Relaxed structures: P-3m1 MgBe2N2(0001) on R-3m Bi2Te3(0001)

9 cells of MgBe2N2(0001) on 4 of Bi2Te3(0001), with [1-210] along [1-210]; the film is strained by −0.3% and −0.3% in the plane and +0.2% along its normal. The learned potential PET-MAD placed the film on the substrate, for up to three pairs of terminations. DFT then relaxed up to 6 Å on each side of the interface, with the rest of the substrate held and the rest of the film rigid, and the same atoms of each slab alone.

The interface (72 Be, 24 Bi, 36 Mg, 72 N and 36 Te atoms), relaxed in r2SCAN+rVV10:
240
Lattice="8.7864 0 0 -4.3932 7.6092 0 0 0 64" pbc="T T F"
Te 0.007 0.005 6.886
Te 4.4 0.005 6.886
Te -2.189 3.81 6.886
Te 2.204 3.81 6.886
Bi 2.203 1.273 8.593
Bi 6.597 1.273 8.593
Bi 0.007 5.078 8.593
Bi 4.4 5.078 8.593
Te 0.003 2.54 10.657
Te 4.397 2.54 10.657
Te -2.193 6.345 10.657
Te 2.2 6.345 10.657
Bi 0 0 12.693
Bi 4.393 0 12.693
Bi -2.197 3.805 12.693
Bi 2.197 3.805 12.693
Te 2.197 1.268 14.412
Te 6.59 1.268 14.412
Te 0 5.073 14.412
Te 4.393 5.073 14.412
Te 0 2.536 17.425
Te 4.393 2.536 17.425
Te -2.197 6.341 17.425
Te 2.197 6.341 17.425
Bi 0 0 19.144
Bi 4.393 0 19.144
Bi -2.197 3.805 19.144
Bi 2.197 3.805 19.144
Te 2.197 1.268 21.182
Te 6.59 1.268 21.182
Te 0 5.073 21.182
Te 4.393 5.073 21.182
Bi 0 2.536 23.221
Bi 4.393 2.536 23.221
Bi -2.197 6.341 23.221
Bi 2.197 6.341 23.221
Te 0 0 24.939
Te 4.393 0 24.939
Te -2.197 3.805 24.939
Te 2.197 3.805 24.939
Te 2.197 1.268 27.952
Te 6.59 1.268 27.952
Te 0 5.073 27.952
Te 4.393 5.073 27.952
Bi 0 2.536 29.671
Bi 4.393 2.536 29.671
Bi -2.197 6.341 29.671
Bi 2.197 6.341 29.671
Te -0.005 0.016 31.697
Te 4.387 0.004 31.707
Te -2.189 3.801 31.696
Te 2.18 3.801 31.698
Bi 2.188 1.274 33.725
Bi 6.592 1.273 33.729
Bi -0.002 5.068 33.724
Bi 4.387 5.073 33.698
Te -0.006 2.542 35.44
Te 4.386 2.567 35.428
Te -2.227 6.331 35.425
Te 2.212 6.331 35.428
Be 0.264 0.999 38.407
Be 3.199 1 38.422
Be 6.121 1 38.433
Be -1.201 3.537 38.406
Be 1.732 3.539 38.407
Be 4.66 3.535 38.4
Be -2.661 6.075 38.383
Be 0.266 6.078 38.422
Be 3.192 6.076 38.4
N 1.732 1.846 38.76
N 4.66 1.841 38.793
N 7.584 1.845 38.773
N 0.266 4.386 38.76
N 3.194 4.383 38.759
N 6.124 4.381 38.758
N -1.193 6.923 38.779
N 1.726 6.924 38.793
N 4.657 6.921 38.758
Mg 1.73 0.152 40.209
Mg 4.659 0.156 40.226
Mg 7.588 0.154 40.216
Mg 0.265 2.692 40.21
Mg 3.197 2.693 40.213
Mg 6.122 2.694 40.216
Mg -1.202 5.23 40.209
Mg 1.732 5.23 40.213
Mg 4.661 5.23 40.202
N 0.267 1.001 41.619
N 3.194 1.002 41.623
N 6.124 1.002 41.626
N -1.198 3.538 41.619
N 1.731 3.538 41.619
N 4.66 3.539 41.62
N -2.663 6.074 41.618
N 0.266 6.073 41.623
N 3.196 6.074 41.62
Be 1.731 1.846 42.094
Be 4.659 1.848 42.097
Be 7.588 1.847 42.095
Be 0.266 4.384 42.094
Be 3.196 4.384 42.094
Be 6.123 4.384 42.094
Be -1.199 6.919 42.096
Be 1.731 6.92 42.097
Be 4.66 6.919 42.094
Be 0.266 1.002 43.395
Be 3.195 1.002 43.395
Be 6.124 1.002 43.395
Be -1.198 3.538 43.395
Be 1.731 3.538 43.395
Be 4.659 3.538 43.395
Be -2.663 6.074 43.395
Be 0.266 6.074 43.395
Be 3.195 6.074 43.395
N 1.731 1.847 43.874
N 4.659 1.847 43.874
N 7.588 1.847 43.874
N 0.266 4.383 43.874
N 3.195 4.383 43.874
N 6.124 4.383 43.874
N -1.198 6.92 43.874
N 1.731 6.92 43.874
N 4.659 6.92 43.874
Mg 1.731 0.156 45.274
Mg 4.659 0.156 45.274
Mg 7.588 0.156 45.274
Mg 0.266 2.693 45.274
Mg 3.195 2.693 45.274
Mg 6.124 2.693 45.274
Mg -1.198 5.229 45.274
Mg 1.731 5.229 45.274
Mg 4.659 5.229 45.274
N 0.266 1.002 46.673
N 3.195 1.002 46.673
N 6.124 1.002 46.673
N -1.198 3.538 46.673
N 1.731 3.538 46.673
N 4.659 3.538 46.673
N -2.663 6.074 46.673
N 0.266 6.074 46.673
N 3.195 6.074 46.673
Be 1.731 1.847 47.153
Be 4.659 1.847 47.153
Be 7.588 1.847 47.153
Be 0.266 4.383 47.153
Be 3.195 4.383 47.153
Be 6.124 4.383 47.153
Be -1.198 6.92 47.153
Be 1.731 6.92 47.153
Be 4.659 6.92 47.153
Be 0.266 1.002 48.46
Be 3.195 1.002 48.46
Be 6.124 1.002 48.46
Be -1.198 3.538 48.46
Be 1.731 3.538 48.46
Be 4.659 3.538 48.46
Be -2.663 6.074 48.46
Be 0.266 6.074 48.46
Be 3.195 6.074 48.46
N 1.731 1.847 48.939
N 4.659 1.847 48.939
N 7.588 1.847 48.939
N 0.266 4.383 48.939
N 3.195 4.383 48.939
N 6.124 4.383 48.939
N -1.198 6.92 48.939
N 1.731 6.92 48.939
N 4.659 6.92 48.939
Mg 1.731 0.156 50.339
Mg 4.659 0.156 50.339
Mg 7.588 0.156 50.339
Mg 0.266 2.693 50.339
Mg 3.195 2.693 50.339
Mg 6.124 2.693 50.339
Mg -1.198 5.229 50.339
Mg 1.731 5.229 50.339
Mg 4.659 5.229 50.339
N 0.266 1.002 51.738
N 3.195 1.002 51.738
N 6.124 1.002 51.738
N -1.198 3.538 51.738
N 1.731 3.538 51.738
N 4.659 3.538 51.738
N -2.663 6.074 51.738
N 0.266 6.074 51.738
N 3.195 6.074 51.738
Be 1.731 1.847 52.217
Be 4.659 1.847 52.217
Be 7.588 1.847 52.217
Be 0.266 4.383 52.217
Be 3.195 4.383 52.217
Be 6.124 4.383 52.217
Be -1.198 6.92 52.217
Be 1.731 6.92 52.217
Be 4.659 6.92 52.217
Be 0.266 1.005 53.512
Be 3.195 1.005 53.512
Be 6.124 1.005 53.512
Be -1.198 3.541 53.512
Be 1.73 3.541 53.512
Be 4.659 3.541 53.512
Be -2.663 6.078 53.512
Be 0.266 6.078 53.512
Be 3.195 6.078 53.512
N 1.732 1.851 53.984
N 4.66 1.851 53.984
N 7.589 1.851 53.984
N 0.267 4.387 53.984
N 3.196 4.387 53.984
N 6.125 4.387 53.984
N -1.197 6.924 53.984
N 1.732 6.924 53.984
N 4.66 6.924 53.984
Mg 1.732 0.161 55.386
Mg 4.661 0.161 55.386
Mg 7.589 0.161 55.386
Mg 0.267 2.698 55.386
Mg 3.196 2.698 55.386
Mg 6.125 2.698 55.386
Mg -1.197 5.234 55.386
Mg 1.732 5.234 55.386
Mg 4.661 5.234 55.386
N 0.267 1.004 56.833
N 3.195 1.004 56.833
N 6.124 1.004 56.833
N -1.198 3.54 56.833
N 1.731 3.54 56.833
N 4.66 3.54 56.833
N -2.662 6.076 56.833
N 0.267 6.076 56.833
N 3.195 6.076 56.833
Be 1.731 1.849 57.181
Be 4.66 1.849 57.181
Be 7.589 1.849 57.181
Be 0.267 4.386 57.181
Be 3.196 4.386 57.181
Be 6.124 4.386 57.181
Be -1.198 6.922 57.181
Be 1.731 6.922 57.181
Be 4.66 6.922 57.181

The strained slab of P-3m1 MgBe2N2(0001) alone (72 Be, 36 Mg and 72 N atoms), relaxed in r2SCAN+rVV10:
180
Lattice="8.7864 0 0 -4.3932 7.6092 0 0 0 32" pbc="T T F"
Be 0.268 1.002 6.613
Be 3.196 1.002 6.613
Be 6.125 1.002 6.613
Be -1.197 3.538 6.613
Be 1.732 3.538 6.613
Be 4.661 3.538 6.613
Be -2.661 6.075 6.613
Be 0.268 6.075 6.613
Be 3.196 6.074 6.613
N 1.732 1.848 6.96
N 4.66 1.847 6.959
N 7.59 1.847 6.96
N 0.267 4.384 6.96
N 3.196 4.384 6.96
N 6.125 4.384 6.959
N -1.197 6.92 6.959
N 1.732 6.92 6.959
N 4.66 6.92 6.959
Mg 1.732 0.156 8.41
Mg 4.661 0.157 8.41
Mg 7.59 0.157 8.41
Mg 0.268 2.693 8.41
Mg 3.197 2.693 8.41
Mg 6.125 2.693 8.41
Mg -1.197 5.229 8.41
Mg 1.732 5.229 8.41
Mg 4.661 5.229 8.41
N 0.268 1.002 9.814
N 3.197 1.002 9.814
N 6.125 1.002 9.814
N -1.197 3.538 9.814
N 1.732 3.538 9.814
N 4.661 3.538 9.814
N -2.661 6.075 9.814
N 0.268 6.075 9.814
N 3.197 6.075 9.814
Be 1.732 1.848 10.291
Be 4.661 1.848 10.291
Be 7.59 1.848 10.291
Be 0.268 4.384 10.291
Be 3.197 4.384 10.291
Be 6.125 4.384 10.291
Be -1.197 6.92 10.291
Be 1.732 6.92 10.291
Be 4.661 6.92 10.291
Be 0.268 1.002 11.589
Be 3.197 1.002 11.589
Be 6.125 1.002 11.589
Be -1.197 3.539 11.589
Be 1.732 3.539 11.589
Be 4.661 3.539 11.589
Be -2.661 6.075 11.589
Be 0.268 6.075 11.589
Be 3.197 6.075 11.589
N 1.732 1.848 12.068
N 4.661 1.848 12.068
N 7.59 1.848 12.068
N 0.268 4.384 12.068
N 3.197 4.384 12.068
N 6.125 4.384 12.068
N -1.197 6.92 12.068
N 1.732 6.92 12.068
N 4.661 6.92 12.068
Mg 1.732 0.157 13.468
Mg 4.661 0.157 13.468
Mg 7.59 0.157 13.468
Mg 0.268 2.693 13.468
Mg 3.197 2.693 13.468
Mg 6.125 2.693 13.468
Mg -1.197 5.229 13.468
Mg 1.732 5.229 13.468
Mg 4.661 5.229 13.468
N 0.268 1.002 14.867
N 3.197 1.002 14.867
N 6.125 1.002 14.867
N -1.197 3.538 14.867
N 1.732 3.538 14.867
N 4.661 3.538 14.867
N -2.661 6.075 14.867
N 0.268 6.075 14.867
N 3.197 6.075 14.867
Be 1.732 1.848 15.346
Be 4.661 1.848 15.346
Be 7.59 1.848 15.346
Be 0.268 4.384 15.346
Be 3.197 4.384 15.346
Be 6.125 4.384 15.346
Be -1.197 6.92 15.346
Be 1.732 6.92 15.346
Be 4.661 6.92 15.346
Be 0.268 1.002 16.654
Be 3.197 1.002 16.654
Be 6.125 1.002 16.654
Be -1.197 3.539 16.654
Be 1.732 3.539 16.654
Be 4.661 3.539 16.654
Be -2.661 6.075 16.654
Be 0.268 6.075 16.654
Be 3.197 6.075 16.654
N 1.732 1.848 17.133
N 4.661 1.848 17.133
N 7.59 1.848 17.133
N 0.268 4.384 17.133
N 3.197 4.384 17.133
N 6.125 4.384 17.133
N -1.197 6.92 17.133
N 1.732 6.92 17.133
N 4.661 6.92 17.133
Mg 1.732 0.157 18.532
Mg 4.661 0.157 18.532
Mg 7.59 0.157 18.532
Mg 0.268 2.693 18.532
Mg 3.197 2.693 18.532
Mg 6.125 2.693 18.532
Mg -1.197 5.229 18.532
Mg 1.732 5.229 18.532
Mg 4.661 5.229 18.532
N 0.268 1.002 19.932
N 3.197 1.002 19.932
N 6.125 1.002 19.932
N -1.197 3.538 19.932
N 1.732 3.538 19.932
N 4.661 3.538 19.932
N -2.661 6.075 19.932
N 0.268 6.075 19.932
N 3.197 6.075 19.932
Be 1.732 1.848 20.411
Be 4.661 1.848 20.411
Be 7.59 1.848 20.411
Be 0.268 4.384 20.411
Be 3.197 4.384 20.411
Be 6.125 4.384 20.411
Be -1.197 6.92 20.411
Be 1.732 6.92 20.411
Be 4.661 6.92 20.411
Be 0.268 1.005 21.705
Be 3.197 1.005 21.705
Be 6.125 1.005 21.705
Be -1.197 3.542 21.705
Be 1.732 3.542 21.705
Be 4.661 3.542 21.705
Be -2.661 6.078 21.705
Be 0.268 6.078 21.705
Be 3.197 6.078 21.705
N 1.733 1.851 22.177
N 4.662 1.851 22.177
N 7.591 1.851 22.177
N 0.269 4.388 22.177
N 3.198 4.388 22.177
N 6.126 4.388 22.177
N -1.196 6.924 22.177
N 1.733 6.924 22.177
N 4.662 6.924 22.177
Mg 1.733 0.162 23.579
Mg 4.662 0.162 23.579
Mg 7.591 0.162 23.579
Mg 0.269 2.698 23.579
Mg 3.198 2.698 23.579
Mg 6.127 2.698 23.579
Mg -1.195 5.235 23.579
Mg 1.733 5.235 23.579
Mg 4.662 5.235 23.579
N 0.268 1.004 25.026
N 3.197 1.004 25.026
N 6.126 1.004 25.026
N -1.196 3.541 25.026
N 1.733 3.541 25.026
N 4.662 3.541 25.026
N -2.661 6.077 25.026
N 0.268 6.077 25.026
N 3.197 6.077 25.026
Be 1.733 1.85 25.375
Be 4.662 1.85 25.375
Be 7.59 1.85 25.375
Be 0.268 4.386 25.375
Be 3.197 4.386 25.375
Be 6.126 4.386 25.375
Be -1.196 6.923 25.375
Be 1.733 6.923 25.375
Be 4.662 6.923 25.375
